Relaxed structures: Fm-3m Ag(100) on P4/mmm MnPd(001)

2 cells of Ag(100) on 1 of MnPd(001), with [010] along [110]; the film is strained by −1.6% and −1.6% in the plane and +2.2% along its normal. The learned potential PET-MAD placed the film on the substrate, for up to three pairs of terminations. DFT then relaxed up to 6 Å on each side of the interface, with the rest of the substrate held and the rest of the film rigid, and the same atoms of each slab alone.

The interface (Ag12Mn8Pd8), relaxed in r2SCAN+rVV10:
28
Lattice="4.0187 0 0 0 4.0187 0 0 0 38.4" pbc="T T F"
Pd 2.009 0 6.732
Pd 0 2.009 6.732
Mn 0 0 8.532
Mn 2.009 2.009 8.532
Pd 2.009 0 10.332
Pd 0 2.009 10.332
Mn 0 0 12.131
Mn 2.009 2.009 12.131
Pd 2.009 0 13.931
Pd 0 2.009 13.931
Mn 0 0 15.726
Mn 2.009 2.009 15.726
Pd 2.009 0 17.536
Pd 0 2.009 17.536
Mn 0 0 19.334
Mn 2.009 2.009 19.334
Ag 2.009 0.001 21.307
Ag 0 2.01 21.307
Ag 0.001 0.001 23.394
Ag 2.01 2.011 23.394
Ag 2.01 0.002 25.453
Ag 0.001 2.011 25.454
Ag 0.002 0.003 27.532
Ag 2.011 2.012 27.532
Ag 2.008 0 29.625
Ag 4.017 2.009 29.625
Ag 4.017 0.001 31.68
Ag 2.007 2.01 31.68

The strained slab of Fm-3m Ag(100) alone (Ag12), relaxed in r2SCAN+rVV10:
12
Lattice="4.0187 0 0 0 4.0187 0 0 0 24" pbc="T T F"
Ag 2.009 0.004 6.81
Ag 4.018 2.013 6.81
Ag 0 0.003 8.865
Ag 2.009 2.012 8.865
Ag 2.011 0.003 10.958
Ag 0.001 2.013 10.958
Ag 0.003 0.004 13.043
Ag 2.012 2.013 13.043
Ag 2.009 0.001 15.136
Ag 4.018 2.011 15.136
Ag 4.018 0.002 17.19
Ag 2.008 2.012 17.19

The interface (Ag12Mn8Pd8), relaxed in r2SCAN+rVV10:
28
Lattice="4.0187 0 0 0 4.0187 0 0 0 38.4" pbc="T T F"
Mn 0 0 6.695
Mn 2.009 2.009 6.695
Pd 2.009 0 8.495
Pd 0 2.009 8.495
Mn 0 0 10.294
Mn 2.009 2.009 10.294
Pd 2.009 0 12.094
Pd 0 2.009 12.094
Mn 0 0 13.894
Mn 2.009 2.009 13.894
Pd 2.009 0 15.692
Pd 0 2.009 15.692
Mn 4.018 0 17.547
Mn 2.009 2.009 17.547
Pd 2.009 0 19.273
Pd 0 2.01 19.273
Ag 0 0 21.288
Ag 2.01 2.009 21.288
Ag 2.011 0 23.378
Ag 0.002 2.009 23.378
Ag 0.003 0 25.445
Ag 2.013 2.009 25.445
Ag 0.004 2.009 27.517
Ag 2.013 4.018 27.517
Ag 2.01 2.006 29.61
Ag 0 4.016 29.61
Ag 0 2.007 31.664
Ag 2.009 4.017 31.664
